Relaxed surfaces of Hf2NbMn8Al (P3m1)

Miller indices refer to the conventional cell with roughly a = 5.1 Å, c = 8.1 Å. A slab's termination, or an adsorbate's site, needn't be the most stable one. Unless it was free, the lattice is the bulk crystal's, which may come from another functional.

A (10-10) slab (3 Al, 6 Hf, 24 Mn and 3 Nb atoms, net moment 16.5 μB), relaxed in r2SCAN with the first 12 atoms held:
36
Lattice="5.1418 0 0 0 8.2866 0 0 0 26.6253" pbc="T T F"
Mn 2.571 2.561 11.782
Hf 0 4.044 11.904
Mn 0 0.992 11.98
Mn 1.26 6.685 12.57
Mn 3.881 6.685 12.57
Al 2.571 4.615 13.347
Mn 2.571 0.506 13.363
Mn 1.286 2.498 14.035
Mn 3.856 2.498 14.035
Nb 0 5.178 14.734
Mn 2.571 6.724 14.782
Hf 0 8.239 14.843
Mn 0 2.406 7.37
Hf 2.571 4.092 7.726
Mn 2.571 1.142 7.956
Mn 1.342 6.737 8.278
Mn 3.799 6.737 8.278
Al 0 4.618 9.051
Mn 0 0.529 9.228
Mn 1.302 2.56 9.725
Mn 3.839 2.56 9.725
Nb 2.571 5.181 10.411
Mn 0 6.728 10.516
Hf 2.571 8.277 10.587
Mn 0 2.521 16.086
Mn 2.571 0.919 16.212
Hf 2.571 4.016 16.18
Mn 1.301 6.669 16.852
Mn 3.84 6.669 16.852
Al 0 4.625 17.634
Mn 0 0.461 17.71
Mn 1.317 2.479 18.383
Mn 3.825 2.479 18.383
Nb 2.571 5.346 18.695
Hf 2.571 8.194 18.863
Mn 0 6.736 19.21

A (10-11) slab (3 Al, 6 Hf, 24 Mn and 3 Nb atoms, net moment 18.1 μB), relaxed in r2SCAN with the first 12 atoms held:
36
Lattice="5.1418 0 0 2.5709 9.3666 0 0 0 25.7037" pbc="T T F"
Mn 2.571 7.603 11.288
Mn 5.142 9.089 11.829
Nb 2.571 2.697 11.864
Mn 5.142 6.539 12.297
Hf 5.142 0.986 12.616
Mn 5.142 4.051 12.613
Hf 2.571 5.37 13.36
Mn 3.857 8.003 13.804
Mn 6.427 8.003 13.804
Al 2.571 0.834 14.16
Mn 1.26 3.03 14.416
Mn 3.881 3.03 14.416
Mn 2.571 0.295 7.801
Mn 5.142 1.92 7.863
Nb 5.142 4.613 8.334
Mn 2.571 8.45 8.463
Mn 2.571 5.975 8.708
Hf 2.571 3.037 8.818
Hf 5.142 7.319 9.632
Mn 1.286 0.625 9.975
Mn 3.856 0.625 9.975
Al 5.142 2.781 10.403
Mn 3.838 4.992 10.64
Mn 6.446 4.992 10.64
Mn 5.142 5.582 15.016
Nb 5.142 0.687 15.615
Mn 2.571 7.126 15.64
Mn 2.571 4.519 16.1
Mn 2.571 2.039 16.367
Hf 5.142 8.376 16.433
Hf 5.142 3.435 16.976
Mn 3.875 5.999 17.621
Mn 6.409 5.999 17.621
Al 2.571 8.229 18.045
Mn 1.242 1.095 18.151
Mn 3.9 1.095 18.151

A (01-13) slab (5 Al, 10 Hf, 40 Mn and 5 Nb atoms, net moment 28.9 μB), relaxed in r2SCAN with the first 18 atoms held:
60
Lattice="5.1418 0 0 -2.5709 15.215 0 0 0 26.4101" pbc="T T F"
Mn 1.26 4.526 11.187
Mn 3.881 4.526 11.187
Nb 2.571 1.954 11.287
Mn 2.571 13.274 11.914
Mn 0 9.917 12.164
Mn 2.571 6.414 12.339
Hf 0 2.548 13.059
Mn -1.286 15.142 13.175
Mn 1.286 15.142 13.175
Mn 0 12.6 13.345
Al 2.571 4.072 13.351
Hf 2.571 10.87 13.425
Mn -1.31 8.117 13.519
Mn 1.31 8.117 13.519
Nb 0 5.546 13.619
Mn 2.571 1.65 14.246
Mn 2.571 13.508 14.496
Mn 0 10.006 14.671
Mn 0 3.043 7.508
Mn 0 14.425 7.642
Mn -1.302 7.857 8.393
Mn 1.302 7.857 8.393
Hf 2.571 10.587 8.533
Al 0 12.051 8.573
Hf 2.571 3.805 8.811
Mn 1.308 0.998 8.888
Mn 3.834 0.998 8.888
Mn 0 5.436 8.896
Nb 2.571 13.58 9.003
Mn 0 9.645 9.557
Mn 2.571 6.343 9.843
Mn 0 2.832 10.009
Hf 0 14.129 10.713
Mn -1.289 11.552 10.81
Mn 1.289 11.552 10.81
Al 0 0.457 11.031
Mn 2.571 9.027 11.043
Hf 0 7.263 11.107
Hf 2.571 6.14 15.362
Mn 1.276 3.504 15.472
Mn 3.866 3.504 15.472
Mn 0 0.984 15.636
Al 0 7.65 15.685
Hf 0 14.416 15.712
Mn -1.272 11.708 15.877
Mn 1.272 11.708 15.877
Nb 2.571 9.142 15.963
Mn 0 5.209 16.656
Mn 2.571 1.906 16.826
Mn 2.571 13.629 16.954
Mn 2.571 4.527 17.699
Hf 0 9.732 17.674
Hf 0 2.724 17.932
Mn 1.283 7.045 17.867
Mn 3.859 7.045 17.867
Nb 0 12.658 18.036
Mn 1.283 0.122 18.185
Mn 3.858 0.122 18.185
Al 2.571 11.348 18.151
Mn 2.571 8.916 18.939

A (11-20) slab (5 Al, 10 Hf, 40 Mn and 5 Nb atoms, net moment 27.4 μB), relaxed in r2SCAN with the first 24 atoms held:
60
Lattice="8.2866 0 0 0.0441 8.8216 0 0 0 26.2804" pbc="T T F"
Mn 6.729 2.332 11.219
Mn 2.605 3.861 11.166
Mn 6.813 6.731 11.293
Mn 2.586 8.217 11.264
Nb 5.222 0.18 12.5
Mn 2.542 1.644 12.512
Mn 0.551 3.093 12.549
Al 4.659 3.101 12.534
Mn 6.729 4.624 12.491
Hf 4.088 6.049 12.521
Hf 8.284 0.127 12.595
Mn 1.036 6.012 12.587
Mn 6.729 6.828 13.715
Mn 2.605 8.356 13.662
Mn 6.769 2.405 13.789
Mn 2.542 3.891 13.76
Mn 6.685 0.298 14.987
Hf 4.044 1.723 15.016
Nb 5.222 4.675 14.995
Mn 2.542 6.14 15.008
Mn 0.551 7.589 15.044
Al 4.659 7.597 15.03
Mn 0.992 1.686 15.083
Hf 8.284 4.623 15.091
Mn 2.621 1.411 7.414
Mn 0.579 2.907 7.527
Al 4.708 2.958 7.478
Mn 6.745 4.53 7.564
Hf 4.15 5.886 7.625
Nb 5.315 8.732 7.739
Hf 0.119 8.693 7.752
Mn 1.077 5.878 7.896
Mn 2.7 8.107 8.566
Mn 2.596 3.712 8.741
Mn 6.736 6.748 8.675
Mn 6.808 2.212 8.751
Mn 6.714 0.131 10.015
Hf 4.092 1.539 10.009
Nb 5.244 4.516 9.997
Mn 2.593 5.955 10.041
Mn 1.02 1.488 10.091
Hf 0.028 4.445 10.116
Al 4.696 7.404 10.095
Mn 0.595 7.453 10.082
Mn 2.596 4.024 16.18
Mn 6.678 2.491 16.277
Mn 6.77 6.889 16.319
Mn 2.542 8.335 16.339
Nb 5.181 0.343 17.37
Hf 8.242 0.317 17.388
Mn 0.994 6.217 17.383
Hf 4.151 6.23 17.437
Mn 0.531 3.175 17.542
Mn 6.709 4.799 17.513
Mn 2.538 1.755 17.602
Al 4.612 3.262 17.648
Mn 2.356 4.371 18.801
Mn 2.578 8.166 18.823
Mn 6.807 2.35 18.892
Mn 6.605 7.369 18.872

A (01-11) slab (3 Al, 6 Hf, 24 Mn and 3 Nb atoms, net moment 20.4 μB), relaxed in r2SCAN with the first 12 atoms held:
36
Lattice="5.1418 0 0 -2.5709 9.2883 0 0 0 25.834" pbc="T T F"
Hf 0 6.221 11.32
Mn 2.571 4.849 11.895
Hf 2.571 2.011 11.995
Al 2.571 7.393 12.337
Mn 0 0.639 12.638
Mn 0 3.548 12.795
Nb 0 8.533 13.309
Mn -1.286 5.832 13.924
Mn 1.286 5.832 13.924
Mn 2.571 3.755 14.246
Mn 1.26 1.519 14.514
Mn 3.881 1.519 14.514
Hf 2.571 4.21 7.759
Mn 0 2.883 7.984
Hf 0 0.056 8.381
Al 0 5.496 8.42
Mn 0 8.012 8.829
Mn 2.571 1.579 9.059
Nb 2.571 6.57 9.473
Mn 1.289 3.923 10.107
Mn 3.853 3.923 10.107
Mn 0 1.843 10.399
Mn -1.261 8.912 10.73
Mn 1.261 8.912 10.73
Hf 2.571 8.181 15.108
Hf 0 3.924 15.806
Mn 0 6.789 15.767
Al 2.571 0.071 16.167
Mn 2.571 2.588 16.409
Mn 2.571 5.446 16.545
Nb 0 1.057 17.052
Mn -1.328 7.79 17.744
Mn 1.328 7.79 17.744
Mn 0 5.558 18.16
Mn 1.244 3.258 18.318
Mn 3.898 3.258 18.318

A (01-12) slab (4 Al, 8 Hf, 32 Mn and 4 Nb atoms, net moment 22.9 μB), relaxed in r2SCAN with the first 19 atoms held:
48
Lattice="5.1418 0 0 0 11.8553 0 0 0 26.5225" pbc="T T F"
Mn 1.286 7.392 11.088
Mn 3.856 7.392 11.088
Mn 0 2.062 11.545
Hf 2.571 9.984 11.491
Mn 2.571 5.53 12.062
Al 0 11.422 12.076
Mn 0 8.871 12.477
Nb 2.571 0.958 12.629
Mn 1.26 3.499 13.037
Mn 3.881 3.499 13.037
Hf 0 6.216 13.486
Mn 2.571 7.929 13.748
Mn 1.285 10.454 14.081
Mn 3.857 10.454 14.081
Hf 0 1.191 14.484
Mn 2.571 5.124 14.537
Al 2.571 2.629 15.069
Mn 0 8.592 15.055
Mn 2.571 0.078 15.47
Hf 0 0.213 7.717
Mn 2.571 1.748 8.014
Mn 1.268 4.259 7.983
Mn 3.874 4.259 7.983
Mn 2.571 10.889 8.513
Hf 0 6.908 8.628
Al 2.571 8.381 8.989
Mn 0 2.5 9.121
Mn 2.571 5.802 9.452
Nb 0 9.771 9.641
Mn 1.304 0.463 10.075
Mn 3.838 0.463 10.075
Hf 2.571 3.163 10.521
Mn 0 4.893 10.802
Nb 0 4.039 15.619
Mn 1.302 6.536 16.06
Mn 3.84 6.536 16.06
Hf 2.571 9.259 16.451
Mn 0 10.97 16.652
Mn 1.283 1.656 17.068
Mn 3.859 1.656 17.068
Hf 2.571 4.235 17.438
Mn 0 8.176 17.453
Mn 2.571 11.606 18.119
Al 0 5.712 18.23
Nb 2.571 7.033 18.371
Mn 0 3.173 18.552
Mn 1.318 9.412 19.067
Mn 3.824 9.412 19.067

A (20-21) slab (5 Al, 10 Hf, 40 Mn and 5 Nb atoms, net moment 33.6 μB), relaxed in r2SCAN with the first 20 atoms held:
60
Lattice="5.1418 0 0 2.5709 17.1601 0 0 0 24.8076" pbc="T T F"
Mn 2.571 1.085 10.616
Al 5.142 11.819 10.577
Mn 3.857 9.597 10.715
Mn 6.427 9.597 10.715
Hf 2.571 6.931 10.863
Hf 5.142 2.491 11.105
Mn 5.142 15.861 11.635
Nb 2.571 12.019 12.061
Mn 1.26 4.882 12.409
Mn 3.881 4.882 12.409
Mn 5.142 7.541 12.484
Mn 5.142 13.504 12.493
Al 2.571 2.684 12.644
Mn 2.571 9.11 12.684
Mn 1.286 0.462 12.783
Mn 3.856 0.462 12.783
Hf 2.571 14.956 12.931
Hf 5.142 10.515 13.172
Mn 2.571 6.726 13.703
Nb 5.142 2.883 14.129
Mn 2.571 16.811 7.372
Nb 5.142 13.173 8.158
Mn 1.301 5.963 8.312
Mn 3.841 5.963 8.312
Mn 5.142 10.299 8.313
Mn 2.571 14.491 8.325
Al 5.142 3.716 8.421
Mn 2.571 8.682 8.598
Mn 1.268 1.491 8.656
Mn 3.874 1.491 8.656
Hf 5.142 16.008 8.856
Hf 2.571 11.664 9.042
Mn 5.142 7.813 9.658
Nb 2.571 3.967 9.931
Mn 5.142 5.41 10.436
Mn 3.835 13.994 10.392
Mn 6.448 13.994 10.392
Mn 2.571 16.641 10.412
Mn 3.884 12.914 14.497
Mn 6.4 12.914 14.497
Mn 5.142 15.522 14.505
Mn 2.571 4.359 14.582
Al 2.571 10.707 14.673
Mn 5.142 0.007 14.785
Hf 5.142 5.869 14.865
Mn 1.288 8.474 14.906
Mn 3.854 8.474 14.906
Hf 2.571 1.413 15.279
Mn 2.571 14.708 15.823
Nb 5.142 10.878 16.072
Mn 2.571 6.55 16.419
Mn 1.255 3.869 16.582
Mn 3.886 3.869 16.582
Mn 2.571 12.287 16.732
Hf 5.142 13.804 16.82
Al 5.142 1.641 16.88
Mn 3.878 16.5 16.949
Mn 6.405 16.5 16.949
Mn 5.142 7.944 17.045
Hf 2.571 9.485 17.18

A (11-22) slab (5 Al, 10 Hf, 40 Mn and 5 Nb atoms, net moment 30.7 μB), relaxed in r2SCAN with the first 22 atoms held:
60
Lattice="8.8217 0 0 0.1278 9.7122 0 0 0 24.8565" pbc="T T F"
Mn 8.66 4.503 10.965
Mn 7.293 9.323 10.968
Hf 2.752 0.914 11.759
Hf 4.327 5.803 11.865
Mn 6.456 3.865 12.009
Mn 5.046 8.673 12.032
Mn 0.58 8.758 11.97
Al 5.697 1.41 12.072
Mn 2.057 3.88 12.104
Mn 1.358 6.289 12.102
Nb 8.616 1.923 12.339
Mn 7.258 6.672 12.377
Mn 4.164 3.201 13.095
Mn 2.797 8.021 13.098
Hf 7.206 9.325 13.888
Hf 8.653 4.501 13.994
Mn 1.96 2.563 14.139
Mn 4.906 7.456 14.099
Al 1.202 0.108 14.201
Mn 6.383 2.578 14.234
Mn 5.684 4.987 14.231
Mn 0.551 7.371 14.162
Mn 0.382 1.864 7.554
Hf 2.962 3.509 7.583
Mn 5.176 1.541 7.671
Al 5.935 3.995 7.683
Mn 6.891 6.524 7.714
Mn 1.402 8.803 7.736
Mn 2.137 6.411 7.774
Hf 4.425 8.373 7.758
Nb 8.852 4.452 8.29
Mn 7.28 9.282 8.371
Mn 2.767 0.933 8.644
Mn 4.362 5.764 8.796
Hf 7.239 2.278 9.69
Mn 0.519 0.262 9.821
Mn 4.9 0.36 9.813
Hf 8.817 7.096 9.784
Mn 2.138 5.13 9.882
Mn 6.55 5.159 9.936
Mn 5.827 7.572 9.924
Al 1.386 2.667 9.957
Nb 4.268 3.218 10.186
Mn 2.93 7.994 10.233
Mn 2.778 5.346 14.427
Nb 4.113 0.61 14.485
Mn 8.474 1.886 15.122
Mn 7.129 6.73 15.213
Hf 4.077 3.226 15.996
Hf 2.714 8.021 15.966
Mn 6.274 1.25 16.346
Nb 8.566 9.049 16.345
Mn 1.817 1.204 16.398
Mn 1.141 3.664 16.402
Mn 7.071 4.099 16.391
Mn 4.871 5.986 16.376
Mn 0.385 6.236 16.388
Al 5.741 8.485 16.443
Mn 3.971 0.57 17.324
Mn 2.585 5.454 17.431

A (10-12) slab (4 Al, 8 Hf, 32 Mn and 4 Nb atoms, net moment 27.3 μB), relaxed in r2SCAN with the first 19 atoms held:
48
Lattice="5.1418 0 0 0 11.978 0 0 0 26.4643" pbc="T T F"
Mn 0 1.653 11.044
Mn 0 4.113 11.531
Al 2.571 10.09 11.495
Mn 0 6.68 11.894
Hf 2.571 2.668 12.17
Mn 1.26 0.114 12.432
Mn 3.881 0.114 12.432
Nb 0 9.491 12.868
Hf 2.571 7.63 13.04
Mn 1.285 5.025 13.424
Mn 3.857 5.025 13.424
Mn 0 2.349 13.873
Mn 2.571 10.539 14.006
Mn 2.571 1.021 14.494
Al 0 6.998 14.457
Mn 2.571 3.588 14.857
Hf 0 11.554 15.133
Mn 1.31 9 15.394
Mn 3.831 9 15.394
Mn 1.259 11.172 7.555
Mn 3.883 11.172 7.555
Mn 2.571 4.675 7.945
Mn 0 8.581 8.176
Al 0 1.248 8.449
Mn 2.571 7.104 8.481
Mn 2.571 9.758 8.988
Hf 0 5.728 9.279
Mn 1.311 3.184 9.514
Mn 3.831 3.184 9.514
Nb 2.571 0.611 9.815
Hf 0 10.776 10.115
Mn 1.278 8.118 10.44
Mn 3.864 8.118 10.44
Mn 2.571 5.477 10.969
Nb 2.571 6.396 15.851
Hf 0 4.496 16.002
Mn 1.291 1.894 16.388
Mn 3.85 1.894 16.388
Mn 2.571 11.205 16.676
Mn 0 7.401 16.98
Al 2.571 3.826 17.495
Mn 0 9.869 17.508
Hf 2.571 8.554 17.83
Mn 0 0.447 17.961
Mn 1.265 5.838 18.399
Mn 3.877 5.838 18.399
Nb 0 3.176 18.545
Hf 2.571 1.294 18.717

A (11-21) slab (5 Al, 10 Hf, 40 Mn and 5 Nb atoms, net moment 32.6 μB), relaxed in r2SCAN with the first 23 atoms held:
60
Lattice="8.8217 0 0 -4.3676 8.6757 0 0 0 26.377" pbc="T T F"
Al 1.371 3.746 11.162
Nb 4.289 4.31 11.296
Mn 4.948 1.429 11.644
Mn 0.592 1.362 11.726
Mn -0.162 5.734 11.715
Hf 4.327 7.214 12.268
Mn 1.358 7.744 12.378
Mn -1.564 8.183 12.55
Mn 7.165 0.992 12.918
Mn -2.366 5.371 12.883
Mn 2.057 5.409 12.972
Hf 2.752 2.45 13.364
Al 5.697 3.007 13.546
Nb -0.206 3.57 13.679
Mn 0.452 0.69 14.028
Mn 4.919 0.623 14.109
Mn 4.164 4.994 14.098
Hf -0.168 6.475 14.651
Mn -3.137 7.004 14.762
Mn 2.763 7.444 14.934
Mn 2.67 0.253 15.302
Mn 1.96 4.632 15.267
Mn 6.383 4.67 15.356
Mn 5.747 0.447 7.532
Hf -4.325 8.652 7.681
Mn 7.351 2.466 8.04
Mn 2.858 0.978 8.113
Mn -1.953 6.928 8.066
Mn 2.112 6.788 8.156
Hf 2.916 3.934 8.64
Al 5.833 4.478 8.681
Nb 0.034 5.006 9.055
Mn 0.644 2.218 9.188
Mn 5.041 2.123 9.289
Mn 4.332 6.451 9.311
Hf 0.002 7.949 9.944
Mn -3.008 8.459 9.997
Mn 7.307 0.253 10.154
Mn 2.139 6.079 10.516
Mn 2.837 1.753 10.571
Mn -2.264 6.109 10.563
Hf -1.572 3.203 10.962
Hf 7.07 1.728 15.779
Al 1.219 2.242 15.872
Nb 4.107 2.844 16.092
Mn -0.341 4.209 16.336
Mn 0.45 8.655 16.48
Mn -3.884 8.559 16.638
Hf 4.087 5.729 16.881
Mn -1.713 6.761 17.085
Mn 1.198 6.212 17.172
Mn 1.745 3.814 17.82
Mn 6.322 3.989 17.796
Mn 2.691 8.165 17.835
Hf 2.602 1.081 18.067
Nb -0.292 1.808 18.23
Al 5.586 1.579 18.489
Mn 0.081 7.748 18.91
Mn 3.966 3.677 18.96
Mn -3.665 7.418 18.968

A (10-13) slab (5 Al, 10 Hf, 40 Mn and 5 Nb atoms, net moment 31.2 μB), relaxed in r2SCAN with the first 19 atoms held:
60
Lattice="5.1418 0 0 2.5709 15.3584 0 0 0 26.2856" pbc="T T F"
Nb 2.571 11.053 11.042
Mn 3.831 13.689 11.116
Mn 6.452 13.689 11.116
Hf 2.571 0.886 11.352
Mn 5.142 4.877 11.855
Al 2.571 8.299 12.12
Mn 5.142 11.861 12.361
Mn 5.142 0.246 12.961
Mn 1.285 2.958 13.037
Mn 3.857 2.958 13.037
Hf 2.571 5.588 13.162
Mn 5.142 14.181 13.314
Nb 5.142 7.447 13.352
Mn 3.881 10.083 13.426
Mn 6.402 10.083 13.426
Hf 2.571 12.639 13.662
Mn 2.571 1.271 14.165
Al 5.142 4.694 14.431
Mn 2.571 8.255 14.672
Al 5.142 0.066 7.5
Mn 2.571 3.673 7.567
Mn 3.865 10.129 8.364
Mn 6.419 10.129 8.364
Mn 2.571 5.945 8.593
Mn 5.142 7.451 8.558
Hf 2.571 12.882 8.685
Mn 1.305 1.869 8.804
Mn 3.837 1.869 8.804
Nb 5.142 14.687 8.787
Hf 5.142 4.436 9.101
Mn 2.571 8.5 9.59
Al 5.142 11.93 9.734
Mn 5.142 0.096 10.075
Mn 2.571 3.874 10.706
Mn 1.28 6.563 10.703
Mn 3.862 6.563 10.703
Hf 5.142 9.222 10.875
Mn 5.142 2.421 11
Mn 5.142 12.028 15.193
Mn 3.865 14.696 15.362
Mn 6.418 14.696 15.362
Hf 5.142 1.967 15.458
Mn 2.571 10.592 15.613
Nb 2.571 3.852 15.676
Mn 1.301 6.483 15.745
Mn 3.841 6.483 15.745
Hf 5.142 9.059 15.946
Mn 2.571 13.035 16.576
Al 2.571 1.032 16.787
Mn 5.142 4.616 16.98
Mn 2.571 8.411 17.426
Mn 3.878 11.139 17.617
Mn 6.406 11.139 17.617
Nb 5.142 0.219 17.699
Hf 5.142 13.693 17.657
Hf 2.571 5.59 18.044
Mn 5.142 6.921 17.97
Mn 1.264 2.808 18.075
Mn 3.878 2.808 18.075
Mn 5.142 9.358 18.891
